Relaxed structures: Pnma Ru4Si3(001) on Fm-3m NbN(100)

4 cells of Ru4Si3(001) on 8 of NbN(100), with [110] along [011]; the film is strained by −1.7% and −4.8% in the plane and +3.8% along its normal. The learned potential PET-MAD placed the film on the substrate, for up to three pairs of terminations. DFT then relaxed up to 6 Å on each side of the interface, with the rest of the substrate held and the rest of the film rigid, and the same atoms of each slab alone.

The interface (48 N, 48 Nb, 64 Ru and 48 Si atoms), relaxed in r2SCAN+rVV10:
208
Lattice="-6.2286 0 0 -3.1143 -12.4572 0 0 0 43.2" pbc="T T F"
N -9.335 -12.456 6.75
N -6.221 -12.456 6.75
N -6.221 -9.341 6.75
N -3.106 -9.341 6.75
N -6.221 -6.227 6.75
N -3.106 -6.227 6.75
N -6.221 -3.113 6.75
N -3.106 -3.113 6.75
Nb -7.78 -10.9 7.025
Nb -4.666 -10.9 7.025
Nb -7.78 -7.785 7.025
Nb -4.666 -7.785 7.025
Nb -4.666 -4.671 7.025
Nb -1.551 -4.671 7.025
Nb -4.666 -1.557 7.025
Nb -1.551 -1.557 7.025
Nb -6.228 -12.456 8.948
Nb -3.114 -12.456 8.948
Nb -6.228 -9.342 8.948
Nb -3.113 -9.342 8.948
Nb -6.228 -6.227 8.948
Nb -3.114 -6.227 8.948
Nb -6.228 -3.113 8.948
Nb -3.114 -3.113 8.948
N -7.785 -10.898 9.136
N -4.67 -10.898 9.136
N -7.785 -7.784 9.136
N -4.67 -7.784 9.136
N -4.67 -4.67 9.136
N -1.556 -4.67 9.136
N -4.67 -1.555 9.136
N -1.556 -1.555 9.136
Nb -7.786 -10.9 11.301
Nb -4.671 -10.9 11.301
N -6.229 -9.343 11.301
N -3.114 -9.343 11.301
Nb -7.786 -7.786 11.301
Nb -4.671 -7.786 11.301
N -6.229 -6.229 11.301
N -3.114 -6.229 11.301
Nb -4.671 -4.671 11.301
Nb -1.557 -4.671 11.301
N -6.229 -3.114 11.301
N -3.114 -3.114 11.301
Nb -4.671 -1.557 11.301
Nb -1.557 -1.557 11.301
N -3.114 0 11.301
N 0 0 11.301
Nb -3.377 -12.415 13.404
Nb -6.354 -9.325 13.38
Nb -2.963 -6.256 13.428
N -4.624 -4.833 13.44
N -1.562 -1.714 13.42
N -4.767 -1.371 13.426
N -7.851 -10.961 13.54
N -4.8 -10.785 13.481
N -7.812 -7.836 13.514
N -4.694 -7.757 13.526
N -1.561 -4.535 13.46
Nb -6.053 -3.133 13.515
Nb -3.29 -3.071 13.477
Nb -3.072 -0.019 13.538
Nb -3.166 -9.36 13.708
Nb -6.309 -6.212 13.692
N -6.297 -9.372 15.606
Nb -1.442 -4.761 15.62
Nb -4.801 -4.628 15.617
Nb -4.585 -1.538 15.589
Nb -1.755 -1.495 15.571
N -0.027 -0.047 15.598
Nb -7.842 -10.921 15.739
Nb -4.563 -10.78 15.677
Nb -4.575 -7.934 15.719
N -3.113 -3.208 15.687
N -6.281 -3.022 15.736
N -6.243 -12.323 15.779
Nb -7.711 -7.673 15.769
N -3.13 -6.222 15.761
N -2.957 -9.295 15.98
N -6.095 -6.295 15.974
N -1.625 -1.552 17.655
N -4.66 -1.491 17.721
Nb -3.188 -12.444 17.818
N -4.654 -10.926 17.825
Nb -5.96 -9.328 17.803
N -4.692 -4.571 17.779
N -1.537 -4.569 17.771
N -7.65 -7.798 17.864
N -7.739 -10.954 18.013
N -4.524 -7.828 18.01
Nb -3.19 -6.128 18.005
Nb -6.263 -3.015 18.126
Nb -3.161 -3.005 18.065
Nb -6.012 -6.178 18.252
Nb -2.813 -9.246 18.489
Nb -3.046 -0.004 18.473
Ru -1.521 -4.807 19.809
Ru -8.331 -11.426 20.098
Ru -4.583 -8.136 20.104
Si -0.89 -0.453 20.205
Si -6.358 -9.823 20.301
Si -2.356 -6.931 20.309
Si -4.822 -3.608 20.257
Ru -2.883 -2.101 20.418
Ru -4.145 -5.587 21.11
Ru -6.599 -2.495 21.138
Ru -5.87 -11.937 21.191
Ru -8.304 -8.932 21.242
Si -3.929 -10.302 21.42
Si -4.584 -0.899 21.732
Si -5.964 -6.96 21.753
Si -2.132 -3.919 21.936
Ru -1.832 -6.266 22.447
Ru -3.476 -12.414 22.497
Ru -5.792 -9.303 22.494
Ru -4.255 -3.111 22.556
Ru -7.714 -10.947 22.98
Ru -3.841 -7.771 22.985
Ru -6.15 -4.698 23.028
Ru -2.271 -1.557 23.068
Si -4.06 -5.518 23.671
Si -6.436 -2.404 23.721
Si -5.668 -11.744 23.784
Si -8.017 -8.663 23.753
Ru -3.849 -10.261 24.246
Ru -6.21 -7.184 24.277
Ru -2.285 -4.072 24.315
Ru -4.634 -0.961 24.293
Ru -6.439 -9.854 25.268
Ru -2.553 -6.741 25.295
Ru -4.883 -3.626 25.302
Ru -0.979 -0.485 25.31
Si -8.344 -11.392 25.355
Si -4.443 -8.268 25.365
Si -6.761 -5.176 25.381
Si -2.881 -2.057 25.396
Si -4.629 -10.882 26.548
Si -6.965 -7.768 26.548
Si -3.072 -4.654 26.548
Si -5.407 -1.54 26.548
Ru -6.504 -12.41 26.696
Ru -2.611 -9.296 26.696
Ru -4.947 -6.182 26.696
Ru -1.054 -3.067 26.696
Ru -9.056 -11.946 27.706
Ru -5.163 -8.832 27.706
Ru -7.499 -5.718 27.706
Ru -3.606 -2.603 27.706
Si -7.04 -10.361 27.857
Si -3.147 -7.247 27.857
Si -5.483 -4.133 27.857
Si -1.59 -1.018 27.857
Si -3.314 -9.837 29.019
Si -5.65 -6.723 29.019
Si -1.757 -3.609 29.019
Si -4.093 -0.494 29.019
Ru -5.211 -11.38 29.116
Ru -7.547 -8.266 29.116
Ru -3.654 -5.151 29.116
Ru -5.99 -2.037 29.116
Ru -7.796 -10.944 30.114
Ru -3.903 -7.83 30.114
Ru -6.239 -4.716 30.114
Ru -2.346 -1.601 30.114
Si -5.963 -9.466 30.607
Si -2.07 -6.352 30.607
Si -4.405 -3.238 30.607
Si -0.512 -0.123 30.607
Ru -3.908 -10.322 31.413
Ru -6.244 -7.208 31.413
Ru -2.351 -4.094 31.413
Ru -4.687 -0.98 31.413
Ru -5.863 -11.879 31.859
Ru -8.199 -8.764 31.859
Ru -4.306 -5.65 31.859
Ru -6.642 -2.536 31.859
Si -7.892 -11.006 32.73
Si -3.999 -7.892 32.73
Si -6.335 -4.777 32.73
Si -2.442 -1.663 32.73
Ru -5.851 -9.38 33.13
Ru -1.958 -6.265 33.13
Ru -4.294 -3.151 33.13
Ru -0.401 -0.037 33.13
Ru -3.293 -9.829 34.104
Ru -5.629 -6.714 34.104
Ru -1.736 -3.6 34.104
Ru -4.072 -0.486 34.104
Si -5.262 -11.39 34.233
Si -7.598 -8.276 34.233
Si -3.705 -5.162 34.233
Si -6.04 -2.047 34.233
Si -8.999 -11.912 35.445
Ru -7.119 -10.391 35.443
Si -5.106 -8.797 35.445
Ru -3.226 -7.277 35.443
Si -7.442 -5.683 35.445
Ru -5.562 -4.162 35.443
Si -3.549 -2.569 35.445
Ru -1.669 -1.048 35.443
Ru -4.589 -10.872 36.519
Ru -6.924 -7.758 36.519
Ru -3.031 -4.644 36.519
Ru -5.367 -1.529 36.519
Si -6.626 -12.454 36.553
Si -2.733 -9.34 36.553
Si -5.069 -6.226 36.553
Si -1.176 -3.111 36.553

The strained slab of Pnma Ru4Si3(001) alone (64 Ru and 48 Si atoms), relaxed in r2SCAN+rVV10:
112
Lattice="-6.2286 0 0 -3.1143 -12.4572 0 0 0 30.24" pbc="T T F"
Si -6.409 -9.817 6.927
Si -2.518 -6.699 6.927
Si -4.851 -3.587 6.927
Si -0.959 -0.473 6.927
Ru -8.449 -11.377 7.118
Ru -4.555 -8.264 7.118
Ru -6.891 -5.149 7.118
Ru -2.998 -2.035 7.117
Ru -5.801 -11.785 7.934
Ru -8.134 -8.667 7.931
Ru -4.245 -5.556 7.934
Ru -6.579 -2.442 7.933
Si -6.088 -7.02 8.45
Si -2.194 -3.905 8.45
Si -4.53 -0.791 8.449
Si -3.749 -10.132 8.45
Ru -3.489 -12.421 9.304
Ru -5.824 -9.308 9.304
Ru -1.932 -6.192 9.304
Ru -4.268 -3.079 9.304
Ru -7.762 -10.87 9.737
Ru -3.868 -7.758 9.737
Ru -6.205 -4.642 9.737
Ru -2.311 -1.529 9.737
Si -5.683 -11.702 10.441
Si -8.017 -8.586 10.44
Si -4.126 -5.473 10.441
Si -6.461 -2.358 10.441
Ru -3.872 -10.241 11.004
Ru -6.207 -7.125 11.003
Ru -2.315 -4.012 11.004
Ru -4.65 -0.896 11.003
Ru -6.469 -9.806 12.022
Ru -2.576 -6.692 12.022
Ru -4.912 -3.577 12.022
Ru -1.019 -0.463 12.022
Si -8.366 -11.356 12.117
Si -4.473 -8.242 12.117
Si -6.809 -5.127 12.117
Si -2.916 -2.013 12.117
Si -4.663 -10.845 13.277
Si -6.999 -7.731 13.277
Si -3.106 -4.617 13.277
Si -5.442 -1.502 13.277
Ru -6.539 -12.373 13.426
Ru -2.646 -9.258 13.426
Ru -4.982 -6.144 13.426
Ru -1.089 -3.03 13.426
Ru -9.091 -11.909 14.435
Ru -5.198 -8.794 14.435
Ru -7.533 -5.68 14.435
Ru -3.641 -2.566 14.435
Si -7.075 -10.324 14.587
Si -3.182 -7.21 14.587
Si -5.518 -4.095 14.587
Si -1.625 -0.981 14.587
Si -3.349 -9.8 15.748
Si -5.685 -6.685 15.748
Si -1.792 -3.571 15.748
Si -4.128 -0.457 15.748
Ru -5.246 -11.342 15.845
Ru -7.582 -8.228 15.845
Ru -3.689 -5.114 15.845
Ru -6.025 -2 15.845
Ru -7.831 -10.907 16.844
Ru -3.938 -7.793 16.844
Ru -6.274 -4.678 16.844
Ru -2.381 -1.564 16.844
Si -5.997 -9.429 17.337
Si -2.104 -6.314 17.337
Si -4.44 -3.2 17.337
Si -0.547 -0.086 17.337
Ru -3.943 -10.285 18.142
Ru -6.279 -7.171 18.142
Ru -2.386 -4.056 18.142
Ru -4.722 -0.942 18.142
Ru -5.898 -11.841 18.588
Ru -8.234 -8.727 18.588
Ru -4.341 -5.612 18.588
Ru -6.677 -2.498 18.588
Si -7.927 -10.968 19.459
Si -4.034 -7.854 19.459
Si -6.37 -4.74 19.459
Si -2.477 -1.626 19.459
Ru -5.885 -9.342 19.86
Ru -1.993 -6.228 19.86
Ru -4.328 -3.114 19.86
Ru -0.435 0.001 19.86
Ru -3.328 -9.791 20.834
Ru -5.663 -6.677 20.834
Ru -1.771 -3.562 20.834
Ru -4.106 -0.448 20.834
Si -5.296 -11.353 20.962
Si -7.632 -8.238 20.962
Si -3.739 -5.124 20.962
Si -6.075 -2.01 20.962
Si -9.034 -11.874 22.175
Ru -7.153 -10.353 22.172
Si -5.141 -8.76 22.175
Ru -3.261 -7.239 22.172
Si -7.477 -5.645 22.175
Ru -5.596 -4.125 22.172
Si -3.584 -2.531 22.175
Ru -1.703 -1.01 22.172
Ru -4.623 -10.835 23.248
Ru -6.959 -7.72 23.248
Ru -3.066 -4.606 23.248
Ru -5.402 -1.492 23.248
Si -6.661 -12.417 23.282
Si -2.768 -9.302 23.282
Si -5.104 -6.188 23.282
Si -1.211 -3.074 23.282

The interface (48 N, 48 Nb, 64 Ru and 48 Si atoms), relaxed in r2SCAN+rVV10:
208
Lattice="-6.2286 0 0 -3.1143 -12.4572 0 0 0 43.2" pbc="T T F"
N -9.335 -12.456 6.699
N -6.221 -12.456 6.699
N -6.221 -9.341 6.699
N -3.106 -9.341 6.699
N -6.221 -6.227 6.699
N -3.106 -6.227 6.699
N -6.221 -3.113 6.699
N -3.106 -3.113 6.699
Nb -7.78 -10.9 6.974
Nb -4.666 -10.9 6.974
Nb -7.78 -7.785 6.974
Nb -4.666 -7.785 6.974
Nb -4.666 -4.671 6.974
Nb -1.551 -4.671 6.974
Nb -4.666 -1.557 6.974
Nb -1.551 -1.557 6.974
Nb -6.228 -12.456 8.896
Nb -3.114 -12.456 8.896
Nb -6.228 -9.342 8.896
Nb -3.113 -9.342 8.896
Nb -6.228 -6.227 8.896
Nb -3.114 -6.227 8.896
Nb -6.228 -3.113 8.896
Nb -3.114 -3.113 8.896
N -7.785 -10.898 9.084
N -4.67 -10.898 9.084
N -7.785 -7.784 9.084
N -4.67 -7.784 9.084
N -4.67 -4.67 9.084
N -1.556 -4.67 9.084
N -4.67 -1.555 9.084
N -1.556 -1.555 9.084
Nb -7.786 -10.9 11.25
Nb -4.671 -10.9 11.25
N -6.229 -9.343 11.25
N -3.114 -9.343 11.25
Nb -7.786 -7.786 11.25
Nb -4.671 -7.786 11.25
N -6.229 -6.229 11.25
N -3.114 -6.229 11.25
Nb -4.671 -4.671 11.25
Nb -1.557 -4.671 11.25
N -6.229 -3.114 11.25
N -3.114 -3.114 11.25
Nb -4.671 -1.557 11.25
Nb -1.557 -1.557 11.25
N -3.114 0 11.25
N 0 0 11.25
Nb -3.22 -6.11 13.34
Nb -6.022 -12.447 13.424
Nb -3.243 -12.404 13.443
N -7.749 -11.009 13.379
N -4.746 -10.705 13.437
Nb -6.433 -9.237 13.364
N -7.961 -7.67 13.428
Nb -6.058 -3.08 13.354
N -1.509 -1.699 13.408
Nb -3.073 -9.361 13.461
N -4.709 -7.786 13.485
N -4.771 -4.716 13.461
N -1.541 -4.621 13.474
N -4.643 -1.414 13.467
Nb -6.32 -6.28 13.643
Nb -3.187 -3.121 13.614
Nb -8.003 -10.803 15.545
Nb -4.575 -10.891 15.633
N -6.25 -9.364 15.573
Nb -7.699 -7.653 15.62
N -3.171 -6.224 15.571
N -6.268 -3.099 15.571
Nb -1.619 -1.495 15.595
N -6.146 -0.111 15.618
N -6.267 -12.335 15.661
N -3.17 -9.172 15.671
Nb -4.781 -7.723 15.701
Nb -1.458 -4.791 15.673
Nb -4.562 -4.473 15.675
Nb -4.507 -1.627 15.672
N -6.089 -6.117 15.887
N -2.913 -3.15 15.908
N -7.887 -10.855 17.633
N -7.898 -7.835 17.742
N -1.416 -1.538 17.706
Nb -3.319 -12.166 17.813
N -4.726 -10.67 17.759
Nb -6.379 -9.319 17.783
Nb -2.924 -6.183 17.772
N -4.432 -4.584 17.811
Nb -5.901 -2.944 17.778
Nb -6.225 -12.421 17.876
N -4.74 -7.746 17.986
N -1.319 -4.71 17.953
N -4.54 -1.463 17.961
Nb -2.778 -3.085 18.261
Nb -3.143 -9.254 18.482
Nb -5.864 -5.949 18.525
Ru -5.457 -8.216 20.127
Ru -1.701 -5.051 20.067
Ru -4.099 -1.856 20.095
Si -7.324 -9.726 20.229
Si -1.875 -0.288 20.23
Si -3.467 -6.623 20.268
Si -5.864 -3.532 20.294
Ru -3.08 -11.31 20.382
Ru -1.558 -2.45 21.127
Ru -2.99 -8.696 21.248
Ru -5.396 -5.616 21.19
Ru -6.855 -11.782 21.302
Si -4.965 -10.296 21.348
Si -7.328 -7.166 21.255
Si -3.486 -3.976 21.253
Si -5.845 -0.949 21.449
Ru -6.775 -9.197 22.617
Si -4.788 -7.659 22.592
Ru -2.928 -6.068 22.569
Si -7.174 -4.559 22.558
Ru -5.292 -3.001 22.561
Si -3.268 -1.436 22.562
Ru -4.484 -12.389 22.715
Si -8.659 -10.749 22.687
Ru -6.579 -6.568 23.626
Ru -2.684 -3.433 23.612
Ru -4.238 -9.686 23.658
Ru -4.996 -0.344 23.672
Si -6.068 -11.152 24.152
Si -2.151 -8.01 24.152
Si -4.462 -4.894 24.2
Si -0.591 -1.793 24.215
Ru -4.197 -7.162 24.923
Ru -6.538 -4.055 24.907
Ru -8.091 -10.264 24.965
Ru -2.658 -0.946 24.971
Ru -3.815 -11.838 25.421
Ru -6.15 -8.723 25.421
Ru -2.257 -5.609 25.421
Ru -4.593 -2.495 25.421
Si -4.095 -9.577 26.224
Si -6.431 -6.463 26.224
Si -2.538 -3.349 26.224
Si -4.874 -0.234 26.224
Ru -6.155 -11.215 26.723
Ru -2.263 -8.101 26.723
Ru -4.598 -4.986 26.723
Ru -0.705 -1.872 26.723
Ru -8.74 -10.78 27.718
Ru -4.848 -7.665 27.718
Ru -7.183 -4.551 27.718
Ru -3.29 -1.437 27.718
Si -4.411 -12.325 27.821
Si -6.746 -9.21 27.821
Si -2.853 -6.096 27.821
Si -5.189 -2.982 27.821
Si -6.914 -11.8 28.98
Si -3.021 -8.686 28.98
Si -5.357 -5.572 28.98
Si -1.464 -2.458 28.98
Ru -4.897 -10.214 29.129
Ru -7.232 -7.1 29.129
Ru -3.34 -3.985 29.129
Ru -5.675 -0.871 29.129
Ru -7.448 -9.75 30.139
Ru -3.555 -6.636 30.139
Ru -5.891 -3.521 30.139
Ru -1.998 -0.407 30.139
Si -3.097 -11.279 30.29
Si -5.433 -8.165 30.29
Si -1.54 -5.051 30.29
Si -3.875 -1.937 30.29
Ru -7.497 -12.298 31.549
Si -5.6 -10.755 31.451
Ru -3.604 -9.184 31.549
Si -7.935 -7.641 31.451
Ru -5.939 -6.069 31.549
Si -4.043 -4.527 31.451
Ru -2.047 -2.955 31.549
Si -6.378 -1.412 31.451
Ru -3.861 -11.869 32.544
Ru -6.196 -8.755 32.544
Ru -2.304 -5.64 32.544
Ru -4.639 -2.526 32.544
Si -8.275 -10.407 33.089
Si -4.382 -7.292 33.089
Si -6.718 -4.178 33.089
Si -2.825 -1.064 33.089
Ru -6.187 -11.234 33.814
Ru -2.294 -8.12 33.814
Ru -4.63 -5.006 33.814
Ru -0.737 -1.891 33.814
Ru -4.24 -9.682 34.244
Ru -6.575 -6.568 34.244
Ru -2.682 -3.453 34.244
Ru -5.018 -0.339 34.244
Si -3.956 -11.956 35.131
Si -6.292 -8.842 35.131
Si -2.399 -5.728 35.131
Si -4.735 -2.614 35.131
Ru -8.148 -10.32 35.598
Ru -4.255 -7.206 35.598
Ru -6.591 -4.091 35.598
Ru -2.698 -0.977 35.598
Ru -5.503 -10.727 36.458
Ru -7.838 -7.612 36.458
Ru -3.945 -4.498 36.458
Ru -6.281 -1.384 36.458
Si -7.553 -12.298 36.619
Si -3.66 -9.184 36.619
Si -5.995 -6.07 36.619
Si -2.103 -2.955 36.619

The strained slab of Pnma Ru4Si3(001) alone (64 Ru and 48 Si atoms), relaxed in r2SCAN+rVV10:
112
Lattice="-6.2286 0 0 -3.1143 -12.4572 0 0 0 30.24" pbc="T T F"
Si -7.271 -9.69 6.883
Si -3.378 -6.576 6.883
Si -5.714 -3.462 6.883
Si -1.821 -0.347 6.883
Ru -3.077 -11.266 6.965
Ru -5.412 -8.152 6.965
Ru -1.52 -5.037 6.965
Ru -3.855 -1.923 6.965
Ru -6.789 -11.764 7.94
Ru -2.896 -8.649 7.94
Ru -5.232 -5.535 7.94
Ru -1.339 -2.421 7.94
Si -4.898 -10.234 8.043
Si -7.234 -7.12 8.043
Si -3.341 -4.005 8.043
Si -5.677 -0.891 8.043
Si -8.623 -10.758 9.255
Si -4.731 -7.643 9.255
Si -7.066 -4.529 9.255
Si -3.173 -1.415 9.255
Ru -4.39 -12.323 9.354
Ru -6.726 -9.209 9.354
Ru -2.833 -6.095 9.354
Ru -5.169 -2.98 9.354
Ru -4.133 -9.643 10.333
Ru -6.468 -6.529 10.333
Ru -2.576 -3.414 10.333
Ru -4.911 -0.3 10.333
Si -5.967 -11.119 10.824
Si -2.074 -8.005 10.824
Si -4.41 -4.89 10.824
Si -0.517 -1.776 10.824
Ru -8.016 -10.263 11.631
Ru -4.123 -7.149 11.631
Ru -6.459 -4.035 11.631
Ru -2.566 -0.92 11.631
Ru -3.735 -11.818 12.091
Ru -6.071 -8.704 12.091
Ru -2.178 -5.589 12.091
Ru -4.514 -2.475 12.091
Si -4.016 -9.558 12.894
Si -6.351 -6.443 12.894
Si -2.459 -3.329 12.894
Si -4.794 -0.215 12.894
Ru -6.076 -11.195 13.393
Ru -2.183 -8.081 13.393
Ru -4.519 -4.967 13.393
Ru -0.626 -1.852 13.393
Ru -8.661 -10.76 14.388
Ru -4.768 -7.646 14.388
Ru -7.104 -4.532 14.388
Ru -3.211 -1.417 14.388
Si -4.331 -12.305 14.491
Si -6.667 -9.191 14.491
Si -2.774 -6.076 14.491
Si -5.11 -2.962 14.491
Si -6.835 -11.781 15.651
Si -2.942 -8.667 15.651
Si -5.278 -5.552 15.651
Si -1.385 -2.438 15.651
Ru -4.818 -10.194 15.799
Ru -7.153 -7.08 15.799
Ru -3.26 -3.966 15.799
Ru -5.596 -0.852 15.799
Ru -7.369 -9.73 16.809
Ru -3.476 -6.616 16.809
Ru -5.812 -3.502 16.809
Ru -1.919 -0.388 16.809
Si -3.018 -11.26 16.96
Si -5.353 -8.146 16.96
Si -1.46 -5.031 16.96
Si -3.796 -1.917 16.96
Si -5.521 -10.736 18.122
Si -7.856 -7.621 18.122
Si -3.963 -4.507 18.122
Si -6.299 -1.393 18.122
Ru -7.417 -12.278 18.219
Ru -3.525 -9.164 18.219
Ru -5.86 -6.05 18.219
Ru -1.967 -2.936 18.219
Ru -3.781 -11.849 19.214
Ru -6.117 -8.735 19.214
Ru -2.224 -5.621 19.214
Ru -4.56 -2.506 19.214
Si -8.195 -10.387 19.759
Si -4.303 -7.273 19.759
Si -6.638 -4.159 19.759
Si -2.746 -1.044 19.759
Ru -6.108 -11.215 20.484
Ru -2.215 -8.1 20.484
Ru -4.551 -4.986 20.484
Ru -0.658 -1.872 20.484
Ru -4.16 -9.662 20.914
Ru -6.496 -6.548 20.914
Ru -2.603 -3.434 20.914
Ru -4.939 -0.32 20.914
Si -3.877 -11.937 21.801
Si -6.213 -8.823 21.801
Si -2.32 -5.708 21.801
Si -4.656 -2.594 21.801
Ru -8.069 -10.3 22.268
Ru -4.176 -7.186 22.268
Ru -6.512 -4.072 22.268
Ru -2.619 -0.958 22.268
Ru -5.423 -10.707 23.128
Ru -7.759 -7.593 23.128
Ru -3.866 -4.479 23.128
Ru -6.202 -1.364 23.128
Si -7.473 -12.279 23.289
Si -3.581 -9.165 23.289
Si -5.916 -6.05 23.289
Si -2.023 -2.936 23.289

The interface (48 N, 48 Nb, 64 Ru and 48 Si atoms), relaxed in r2SCAN+rVV10:
208
Lattice="-6.2286 0 0 -3.1143 -12.4572 0 0 0 43.2" pbc="T T F"
N -9.335 -12.456 6.706
N -6.221 -12.456 6.706
N -6.221 -9.341 6.706
N -3.106 -9.341 6.706
N -6.221 -6.227 6.706
N -3.106 -6.227 6.706
N -6.221 -3.113 6.706
N -3.106 -3.113 6.706
Nb -7.78 -10.9 6.981
Nb -4.666 -10.9 6.981
Nb -7.78 -7.785 6.981
Nb -4.666 -7.785 6.981
Nb -4.666 -4.671 6.981
Nb -1.551 -4.671 6.981
Nb -4.666 -1.557 6.981
Nb -1.551 -1.557 6.981
Nb -6.228 -12.456 8.904
Nb -3.114 -12.456 8.904
Nb -6.228 -9.342 8.904
Nb -3.113 -9.342 8.904
Nb -6.228 -6.227 8.904
Nb -3.114 -6.227 8.904
Nb -6.228 -3.113 8.904
Nb -3.114 -3.113 8.904
N -7.785 -10.898 9.091
N -4.67 -10.898 9.091
N -7.785 -7.784 9.091
N -4.67 -7.784 9.091
N -4.67 -4.67 9.091
N -1.556 -4.67 9.091
N -4.67 -1.555 9.091
N -1.556 -1.555 9.091
Nb -7.786 -10.9 11.257
Nb -4.671 -10.9 11.257
N -6.229 -9.343 11.257
N -3.114 -9.343 11.257
Nb -7.786 -7.786 11.257
Nb -4.671 -7.786 11.257
N -6.229 -6.229 11.257
N -3.114 -6.229 11.257
Nb -4.671 -4.671 11.257
Nb -1.557 -4.671 11.257
N -6.229 -3.114 11.257
N -3.114 -3.114 11.257
Nb -4.671 -1.557 11.257
Nb -1.557 -1.557 11.257
N -3.114 0 11.257
N 0 0 11.257
Nb -3.269 -9.522 13.334
N -7.775 -10.953 13.428
N -7.927 -7.956 13.393
N -4.654 -7.753 13.403
Nb -6.386 -6.297 13.434
N -4.675 -4.864 13.428
N -1.536 -4.524 13.396
Nb -6.04 -3.152 13.401
N -1.51 -1.716 13.377
N -4.761 -1.433 13.411
Nb -3.077 -0.132 13.398
Nb -3.277 -12.395 13.467
N -4.892 -10.927 13.531
Nb -2.963 -6.217 13.526
Nb -6.244 -9.291 13.608
Nb -3.239 -3.105 13.551
N -3.142 -9.239 15.51
Nb -7.665 -7.83 15.536
N -6.263 -12.452 15.646
Nb -7.99 -10.951 15.639
Nb -4.86 -7.873 15.607
Nb -1.607 -4.758 15.58
Nb -4.534 -4.586 15.561
Nb -4.611 -1.703 15.575
Nb -1.542 -1.484 15.554
Nb -4.581 -10.925 15.713
N -3.16 -6.355 15.713
N -6.182 -6.138 15.672
N -6.236 -3.157 15.664
N -6.208 -0.11 15.723
N -2.978 -3.102 15.819
N -6.284 -9.524 15.861
Nb -3.11 -9.441 17.661
N -4.724 -1.657 17.684
N -1.549 -1.532 17.699
N -7.887 -10.983 17.778
N -4.68 -7.882 17.766
N -7.793 -7.842 17.763
N -4.662 -4.673 17.825
N -1.508 -4.726 17.77
Nb -6.369 -12.454 17.864
Nb -6.172 -6.335 17.854
Nb -2.977 -6.218 17.86
N -4.67 -11.025 17.962
Nb -3.101 -3.061 18.038
Nb -6.239 -9.378 18.061
Nb -6.25 -3.171 18.118
Nb -6.212 -0.127 18.373
Ru -7.878 -7.919 19.81
Ru -4.3 -4.867 19.861
Ru -5.416 -11.152 20.044
Si -3.588 -9.511 20.317
Si -4.283 -0.258 20.28
Si -1.98 -3.396 20.36
Ru -6.337 -1.7 20.431
Si -6.143 -6.382 20.465
Si -3.662 -7.005 20.811
Si -7.357 -10.084 20.904
Si -5.823 -3.806 21.378
Ru -3.033 -11.537 21.461
Ru -5.501 -8.521 21.458
Ru -1.865 -5.54 21.495
Ru -3.879 -2.334 21.476
Si -1.87 -0.686 21.499
Ru -6.764 -12.041 22.507
Ru -2.825 -8.846 22.458
Ru -5.273 -5.828 22.542
Ru -1.397 -2.87 22.629
Si -4.86 -10.529 22.727
Si -7.206 -7.406 22.847
Si -5.647 -1.204 22.759
Si -3.359 -4.321 22.887
Si -8.58 -11.004 23.818
Si -4.688 -7.958 23.826
Si -3.159 -1.695 23.887
Ru -1.254 -0.179 23.915
Ru -6.693 -9.505 24.02
Si -7.051 -4.831 23.952
Ru -5.163 -3.26 23.97
Ru -2.843 -6.386 24.078
Ru -4.073 -9.922 24.949
Ru -6.411 -6.822 25.002
Ru -4.879 -0.55 24.962
Ru -2.566 -3.695 25.055
Si -5.902 -11.39 25.542
Si -6.691 -2.033 25.549
Si -8.252 -8.291 25.553
Si -4.376 -5.165 25.569
Ru -7.987 -10.55 26.299
Ru -4.094 -7.435 26.299
Ru -6.43 -4.321 26.299
Ru -2.537 -1.207 26.299
Ru -3.704 -12.107 26.757
Ru -6.04 -8.993 26.757
Ru -2.147 -5.879 26.757
Ru -4.482 -2.765 26.757
Si -3.984 -9.847 27.56
Si -6.32 -6.733 27.56
Si -2.427 -3.619 27.56
Si -4.763 -0.504 27.56
Ru -6.045 -11.485 28.058
Ru -2.152 -8.37 28.058
Ru -4.487 -5.256 28.058
Ru -0.595 -2.142 28.058
Ru -8.63 -11.05 29.054
Ru -4.737 -7.936 29.054
Ru -7.072 -4.821 29.054
Ru -3.18 -1.707 29.054
Si -6.636 -9.48 29.157
Si -2.743 -6.366 29.157
Si -5.078 -3.252 29.157
Si -1.185 -0.137 29.157
Si -6.803 -12.071 30.316
Si -2.91 -8.956 30.316
Si -5.246 -5.842 30.316
Si -1.353 -2.728 30.316
Ru -4.786 -10.484 30.465
Ru -7.122 -7.37 30.465
Ru -3.229 -4.255 30.465
Ru -5.565 -1.141 30.465
Ru -7.338 -10.02 31.474
Ru -3.445 -6.906 31.474
Ru -5.78 -3.791 31.474
Ru -1.888 -0.677 31.474
Si -2.986 -11.549 31.626
Si -5.322 -8.435 31.626
Si -1.429 -5.321 31.626
Si -3.765 -2.206 31.626
Si -5.482 -11.023 32.756
Si -7.817 -7.909 32.756
Si -3.925 -4.795 32.756
Si -6.26 -1.68 32.756
Ru -3.495 -9.455 32.875
Ru -5.831 -6.341 32.875
Ru -1.938 -3.227 32.875
Ru -4.274 -0.112 32.875
Ru -3.725 -12.124 33.864
Ru -6.061 -9.01 33.864
Ru -2.168 -5.896 33.864
Ru -4.504 -2.781 33.864
Si -8.071 -10.608 34.236
Si -4.178 -7.494 34.236
Si -6.514 -4.38 34.236
Si -2.621 -1.266 34.236
Ru -6.041 -11.473 35.124
Ru -2.148 -8.359 35.124
Ru -4.484 -5.244 35.124
Ru -0.591 -2.13 35.124
Ru -4.093 -9.938 35.617
Ru -6.429 -6.823 35.617
Ru -2.536 -3.709 35.617
Ru -4.872 -0.595 35.617
Si -3.989 -12.336 36.37
Si -6.324 -9.222 36.37
Si -2.432 -6.107 36.37
Si -4.767 -2.993 36.37
Ru -8.182 -10.702 36.61
Ru -4.289 -7.588 36.61
Ru -6.625 -4.473 36.61
Ru -2.732 -1.359 36.61
